Relaxed crystal structures

ZnInGaO4 (Imma), relaxed in HSE06:
{"group": "Imma", "cell": {"a": 6.034, "b": 6.189, "c": 8.64}, "sites": [["In", "4a", 0, 0, 0], ["Ga", "4d", 0.25, 0.25, 0.75], ["Zn", "4e", 0, 0.25, 0.3781], ["O", "8h", 0, 0.9716, 0.2489], ["O", "8i", 0.2421, 0.25, 0.9801]]}

CdZnGe2O6 (R3), relaxed in HSE06:
{"group": "R3", "cell": {"a": 5.134, "c": 13.042}, "sites": [["Zn", "3a", 0, 0, 0.28], ["Cd", "3a", 0, 0, 0.762], ["Ge", "3a", 0, 0, 0.0013], ["Ge", "3a", 0, 0, 0.5038], ["O", "9b", 0.0861, 0.3442, 0.0766], ["O", "9b", 0.6633, 0.9442, 0.5799]]}

Zn2In3GaO8 (R-3m), relaxed in HSE06:
{"group": "R-3m", "cell": {"a": 6.242, "c": 15.079}, "sites": [["Ga", "3a", 0, 0, 0], ["In", "9d", 0.5, 0, 0.5], ["Zn", "6c", 0, 0, 0.3737], ["O", "6c", 0, 0, 0.2431], ["O", "18h", 0.1521, 0.8479, 0.0799]]}
